Relaxed structures from a DFT study of these cases:
- the reaction Mo(CO)5* + CO(g) → Mo(CO)6* at the added Mo atom (originally bonded to 4 Mo) on Mo(110) with an adatom
- the added Mo atom (originally bonded to 4 Mo) carrying 5 CO on Mo(110) with an adatom
- the added Mo atom (originally bonded to 4 Mo) carrying 6 CO on Mo(110) with an adatom
- the reaction Mo(CO)6* → Mo(CO)6(g) at the added Mo atom (originally bonded to 4 Mo) on Mo(110) with an adatom
- the reaction Mo* + 6 CO(g) → Mo(CO)6(g) at the added Mo atom (originally bonded to 4 Mo) on Mo(110) with an adatom
- the etch reaction Mo(s) + 6 CO(g) → Mo(CO)6(g) of bulk Mo (Im-3m)

They can include metastable forms and reference structures, such as a clean host or a free molecule. Learned potentials proposed many of the starting structures, and made any amorphous part.

A slab (C6Mo76O6), relaxed in r2SCAN+rVV10 with the first 25 atoms held:
88
Lattice="15.7201 0 0 7.8601 11.1158 0 0 0 25" pbc="T T F"
Mo 0 0 6
Mo 3.144 0 6
Mo 6.288 0 6
Mo 9.432 0 6
Mo 12.576 0 6
Mo 1.572 2.223 6
Mo 4.716 2.223 6
Mo 7.86 2.223 6
Mo 11.004 2.223 6
Mo 14.148 2.223 6
Mo 3.144 4.446 6
Mo 6.288 4.446 6
Mo 9.432 4.446 6
Mo 12.576 4.446 6
Mo 15.72 4.446 6
Mo 4.716 6.67 6
Mo 7.86 6.67 6
Mo 11.004 6.67 6
Mo 14.148 6.67 6
Mo 17.292 6.67 6
Mo 6.288 8.893 6
Mo 9.432 8.893 6
Mo 12.576 8.893 6
Mo 15.72 8.893 6
Mo 18.864 8.893 6
Mo 6.255 2.22 8.111
Mo 9.42 2.227 8.119
Mo 12.634 2.239 8.115
Mo 15.759 2.217 8.128
Mo 4.7 4.446 8.145
Mo 7.827 4.447 8.106
Mo 14.2 4.446 8.122
Mo 6.271 6.672 8.12
Mo 9.433 6.658 8.149
Mo 12.633 6.671 8.09
Mo 15.75 6.683 8.14
Mo 14.168 8.902 8.123
Mo 20.439 8.911 8.139
Mo 12.571 11.102 8.148
Mo 7.87 0.006 8.159
Mo 11.025 0.025 8.184
Mo 14.165 0.011 8.16
Mo 3.149 2.217 8.156
Mo 11.021 4.438 8.169
Mo 17.309 4.447 8.152
Mo 18.869 6.679 8.152
Mo 7.864 8.876 8.169
Mo 11.004 8.862 8.163
Mo 17.309 8.921 8.152
Mo 9.439 11.084 8.16
Mo 1.567 2.199 10.282
Mo 4.698 2.211 10.279
Mo 14.199 2.237 10.348
Mo 7.822 2.251 10.303
Mo 11.017 2.265 10.326
Mo 3.144 4.447 10.283
Mo 6.266 4.445 10.251
Mo 15.763 4.441 10.26
Mo 12.724 4.533 10.328
Mo 11.124 6.629 10.324
Mo 14.2 6.735 10.26
Mo 17.319 6.7 10.289
Mo 20.441 6.691 10.272
Mo 12.578 8.881 10.309
Mo 15.728 8.934 10.308
Mo 18.844 8.94 10.303
Mo 21.978 8.927 10.275
Mo 7.884 11.059 10.289
Mo 10.983 11.073 10.289
Mo 14.099 11.083 10.262
Mo 9.313 4.44 10.377
Mo 7.831 6.615 10.355
Mo 17.212 11.098 10.434
Mo 20.431 11.085 10.353
Mo 9.403 8.866 10.452
C 9.51 2.518 11.685
C 12.507 2.994 11.711
C 9.646 6.308 11.654
O 12.751 1.669 11.882
O 8.744 1.506 12.105
O 8.858 7.294 12.112
Mo 10.796 4.238 12.578
C 12.055 5.575 13.46
C 9.293 4.801 13.812
C 11.113 2.766 13.919
O 12.747 6.3 14.012
O 8.432 5.087 14.504
O 11.266 1.923 14.672

A slab (C6Mo76O6), relaxed in r2SCAN+rVV10 with the first 25 atoms held:
88
Lattice="15.7201 0 0 7.8601 11.1158 0 0 0 25" pbc="T T F"
Mo 0 0 6
Mo 3.144 0 6
Mo 6.288 0 6
Mo 9.432 0 6
Mo 12.576 0 6
Mo 1.572 2.223 6
Mo 4.716 2.223 6
Mo 7.86 2.223 6
Mo 11.004 2.223 6
Mo 14.148 2.223 6
Mo 3.144 4.446 6
Mo 6.288 4.446 6
Mo 9.432 4.446 6
Mo 12.576 4.446 6
Mo 15.72 4.446 6
Mo 4.716 6.67 6
Mo 7.86 6.67 6
Mo 11.004 6.67 6
Mo 14.148 6.67 6
Mo 17.292 6.67 6
Mo 6.288 8.893 6
Mo 9.432 8.893 6
Mo 12.576 8.893 6
Mo 15.72 8.893 6
Mo 18.864 8.893 6
Mo 6.254 2.221 8.11
Mo 9.419 2.227 8.119
Mo 12.634 2.238 8.116
Mo 15.759 2.217 8.129
Mo 4.7 4.446 8.145
Mo 7.826 4.447 8.107
Mo 14.2 4.446 8.122
Mo 6.271 6.671 8.12
Mo 9.433 6.658 8.149
Mo 12.633 6.672 8.091
Mo 15.751 6.683 8.14
Mo 14.168 8.903 8.123
Mo 20.439 8.911 8.138
Mo 12.571 11.102 8.148
Mo 7.87 0.006 8.159
Mo 11.025 0.025 8.184
Mo 14.165 0.011 8.16
Mo 3.149 2.217 8.156
Mo 11.021 4.439 8.169
Mo 17.309 4.447 8.152
Mo 18.869 6.68 8.152
Mo 7.864 8.875 8.169
Mo 11.004 8.863 8.163
Mo 17.309 8.921 8.152
Mo 9.439 11.083 8.16
Mo 1.567 2.199 10.282
Mo 4.698 2.211 10.28
Mo 7.821 2.25 10.303
Mo 14.199 2.238 10.349
Mo 11.017 2.266 10.324
Mo 3.143 4.446 10.283
Mo 6.266 4.445 10.251
Mo 15.764 4.441 10.259
Mo 12.724 4.532 10.327
Mo 11.125 6.629 10.323
Mo 14.201 6.734 10.26
Mo 17.319 6.7 10.289
Mo 20.441 6.692 10.272
Mo 12.579 8.881 10.308
Mo 15.728 8.936 10.307
Mo 18.846 8.94 10.302
Mo 21.979 8.926 10.275
Mo 7.885 11.057 10.289
Mo 10.984 11.074 10.288
Mo 14.099 11.084 10.263
Mo 9.313 4.44 10.379
Mo 7.832 6.616 10.355
Mo 17.213 11.098 10.433
Mo 20.432 11.085 10.354
Mo 9.405 8.865 10.453
C 9.509 2.525 11.684
C 12.507 2.993 11.711
C 9.648 6.299 11.654
O 12.748 1.668 11.882
O 8.744 1.51 12.103
O 8.863 7.291 12.109
Mo 10.796 4.24 12.58
C 12.068 5.561 13.464
C 9.315 4.82 13.831
C 11.105 2.762 13.918
O 12.77 6.275 14.019
O 8.469 5.121 14.537
O 11.251 1.917 14.669

A slab (C6Mo76O6), relaxed in r2SCAN+rVV10 with the first 25 atoms held:
88
Lattice="15.7201 0 0 7.8601 11.1158 0 0 0 25" pbc="T T F"
Mo 0 0 6
Mo 3.144 0 6
Mo 6.288 0 6
Mo 9.432 0 6
Mo 12.576 0 6
Mo 1.572 2.223 6
Mo 4.716 2.223 6
Mo 7.86 2.223 6
Mo 11.004 2.223 6
Mo 14.148 2.223 6
Mo 3.144 4.446 6
Mo 6.288 4.446 6
Mo 9.432 4.446 6
Mo 12.576 4.446 6
Mo 15.72 4.446 6
Mo 4.716 6.67 6
Mo 7.86 6.67 6
Mo 11.004 6.67 6
Mo 14.148 6.67 6
Mo 17.292 6.67 6
Mo 6.288 8.893 6
Mo 9.432 8.893 6
Mo 12.576 8.893 6
Mo 15.72 8.893 6
Mo 18.864 8.893 6
Mo 6.252 2.226 8.11
Mo 9.394 2.233 8.105
Mo 12.614 2.233 8.105
Mo 15.756 2.226 8.11
Mo 7.841 4.441 8.123
Mo 14.167 4.442 8.124
Mo 4.704 4.452 8.145
Mo 17.303 4.452 8.145
Mo 7.861 8.89 8.133
Mo 11.004 8.885 8.129
Mo 14.147 8.889 8.133
Mo 17.291 8.909 8.145
Mo 20.438 8.909 8.145
Mo 9.437 11.11 8.142
Mo 12.572 11.11 8.141
Mo 7.856 -0.001 8.155
Mo 14.152 -0.001 8.154
Mo 3.144 2.23 8.153
Mo 11.004 4.444 8.202
Mo 9.429 6.643 8.157
Mo 12.579 6.643 8.157
Mo 6.294 6.667 8.153
Mo 15.714 6.667 8.153
Mo 18.864 6.676 8.155
Mo 18.864 11.111 8.16
Mo 11.003 2.137 10.23
Mo 1.587 2.231 10.261
Mo 4.701 2.231 10.261
Mo 7.801 2.244 10.279
Mo 14.206 2.243 10.279
Mo 6.307 4.435 10.283
Mo 15.702 4.435 10.281
Mo 18.864 4.471 10.302
Mo 7.851 6.648 10.273
Mo 14.157 6.648 10.273
Mo 4.721 6.675 10.281
Mo 17.287 6.675 10.281
Mo 11.004 6.769 10.333
Mo 9.418 8.922 10.296
Mo 12.59 8.923 10.296
Mo 15.719 8.904 10.293
Mo 22.009 8.906 10.293
Mo 18.863 8.968 10.302
Mo 7.913 11.063 10.268
Mo 11.004 11.109 10.289
Mo 14.096 11.063 10.268
Mo 17.225 11.066 10.425
Mo 20.503 11.066 10.425
Mo 9.416 4.41 10.49
Mo 12.593 4.409 10.49
C 9.464 2.316 11.687
C 12.543 2.323 11.687
O 8.637 1.32 12.033
O 13.367 1.323 12.032
C 10.994 5.386 11.978
O 11.001 6.556 12.46
Mo 11.001 3.413 12.755
C 11.01 1.716 13.935
C 9.507 4.148 13.959
C 12.486 4.171 13.956
O 11.013 0.792 14.599
O 8.669 4.551 14.617
O 13.318 4.591 14.612

A slab (C6Mo76O6), relaxed in r2SCAN+rVV10 with the first 25 atoms held:
88
Lattice="15.7201 0 0 7.8601 11.1158 0 0 0 25" pbc="T T F"
Mo 0 0 6
Mo 3.144 0 6
Mo 6.288 0 6
Mo 9.432 0 6
Mo 12.576 0 6
Mo 1.572 2.223 6
Mo 4.716 2.223 6
Mo 7.86 2.223 6
Mo 11.004 2.223 6
Mo 14.148 2.223 6
Mo 3.144 4.446 6
Mo 6.288 4.446 6
Mo 9.432 4.446 6
Mo 12.576 4.446 6
Mo 15.72 4.446 6
Mo 4.716 6.67 6
Mo 7.86 6.67 6
Mo 11.004 6.67 6
Mo 14.148 6.67 6
Mo 17.292 6.67 6
Mo 6.288 8.893 6
Mo 9.432 8.893 6
Mo 12.576 8.893 6
Mo 15.72 8.893 6
Mo 18.864 8.893 6
Mo 6.251 2.226 8.109
Mo 9.394 2.234 8.104
Mo 12.614 2.233 8.104
Mo 15.757 2.226 8.109
Mo 7.842 4.442 8.124
Mo 14.168 4.441 8.124
Mo 4.705 4.453 8.145
Mo 17.304 4.453 8.145
Mo 7.862 8.889 8.133
Mo 11.004 8.884 8.13
Mo 14.147 8.89 8.133
Mo 17.29 8.909 8.146
Mo 20.438 8.909 8.146
Mo 9.437 11.11 8.142
Mo 12.571 11.109 8.142
Mo 7.856 0 8.153
Mo 14.153 -0.001 8.154
Mo 3.144 2.23 8.153
Mo 11.005 4.443 8.202
Mo 9.43 6.643 8.158
Mo 12.579 6.643 8.158
Mo 6.295 6.667 8.153
Mo 15.714 6.668 8.153
Mo 18.864 6.678 8.155
Mo 18.864 11.11 8.16
Mo 11.007 2.137 10.227
Mo 1.588 2.231 10.261
Mo 4.701 2.23 10.26
Mo 7.8 2.244 10.278
Mo 14.209 2.244 10.277
Mo 6.305 4.435 10.281
Mo 15.702 4.433 10.281
Mo 18.864 4.471 10.301
Mo 7.851 6.648 10.273
Mo 14.159 6.649 10.273
Mo 4.719 6.676 10.281
Mo 17.289 6.677 10.281
Mo 11.004 6.767 10.337
Mo 9.418 8.922 10.296
Mo 12.591 8.922 10.296
Mo 15.722 8.908 10.293
Mo 22.007 8.904 10.293
Mo 18.864 8.968 10.307
Mo 7.912 11.062 10.268
Mo 11.004 11.108 10.289
Mo 14.094 11.063 10.268
Mo 17.226 11.068 10.424
Mo 20.502 11.066 10.424
Mo 9.415 4.407 10.491
Mo 12.593 4.412 10.49
C 9.461 2.337 11.684
C 12.548 2.313 11.684
O 8.644 1.327 12.026
O 13.373 1.315 12.03
C 11.031 5.382 11.985
O 11.012 6.552 12.465
Mo 11.013 3.405 12.756
C 10.977 1.678 13.892
C 12.519 4.098 13.969
C 9.558 4.179 13.981
O 10.953 0.726 14.514
O 13.366 4.471 14.633
O 8.745 4.613 14.651

A slab (C6Mo76O6), relaxed in r2SCAN+rVV10 with the first 25 atoms held:
88
Lattice="15.7201 0 0 7.8601 11.1158 0 0 0 25" pbc="T T F"
Mo 0 0 6
Mo 3.144 0 6
Mo 6.288 0 6
Mo 9.432 0 6
Mo 12.576 0 6
Mo 1.572 2.223 6
Mo 4.716 2.223 6
Mo 7.86 2.223 6
Mo 11.004 2.223 6
Mo 14.148 2.223 6
Mo 3.144 4.446 6
Mo 6.288 4.446 6
Mo 9.432 4.446 6
Mo 12.576 4.446 6
Mo 15.72 4.446 6
Mo 4.716 6.67 6
Mo 7.86 6.67 6
Mo 11.004 6.67 6
Mo 14.148 6.67 6
Mo 17.292 6.67 6
Mo 6.288 8.893 6
Mo 9.432 8.893 6
Mo 12.576 8.893 6
Mo 15.72 8.893 6
Mo 18.864 8.893 6
Mo 6.25 2.221 8.104
Mo 9.413 2.227 8.127
Mo 12.625 2.234 8.136
Mo 4.689 4.448 8.142
Mo 7.823 4.445 8.105
Mo 14.195 4.449 8.136
Mo 6.267 6.666 8.112
Mo 9.427 6.652 8.143
Mo 12.623 6.677 8.096
Mo 15.747 6.689 8.135
Mo 14.163 8.906 8.119
Mo 20.439 8.905 8.142
Mo 12.568 11.105 8.141
Mo 22.021 11.107 8.126
Mo 7.868 0.009 8.156
Mo 11.01 0.032 8.185
Mo 3.137 2.218 8.154
Mo 15.737 2.204 8.152
Mo 11.02 4.434 8.181
Mo 17.295 4.446 8.16
Mo 18.863 6.677 8.151
Mo 7.87 8.872 8.17
Mo 11 8.869 8.165
Mo 17.31 8.919 8.153
Mo 9.437 11.09 8.155
Mo 6.257 4.454 10.242
Mo 14.184 2.108 10.345
Mo 1.584 2.201 10.282
Mo 4.696 2.209 10.27
Mo 7.791 2.244 10.303
Mo 3.144 4.437 10.283
Mo 15.756 4.483 10.252
Mo 12.725 4.611 10.349
Mo 11.12 6.611 10.328
Mo 4.718 6.67 10.277
Mo 17.315 6.708 10.292
Mo 14.208 6.797 10.269
Mo 12.588 8.905 10.304
Mo 18.844 8.922 10.299
Mo 21.981 8.899 10.268
Mo 15.735 8.951 10.312
Mo 7.859 11.088 10.301
Mo 10.98 11.074 10.294
Mo 14.1 11.082 10.265
Mo 20.455 11.077 10.312
Mo 9.394 0.002 10.433
Mo 11.148 2.266 10.417
Mo 9.291 4.411 10.366
Mo 7.838 6.629 10.359
Mo 9.416 8.869 10.423
C 9.52 2.595 11.67
C 9.661 6.202 11.694
C 12.49 3 11.778
O 8.783 1.517 12.029
O 13.717 3.33 12.069
O 8.901 7.26 12.07
Mo 10.672 4.31 12.606
C 12.074 5.497 13.473
C 10.941 2.789 13.94
C 9.282 4.974 13.896
O 12.861 6.125 14.018
O 8.465 5.348 14.602
O 11.037 1.937 14.69
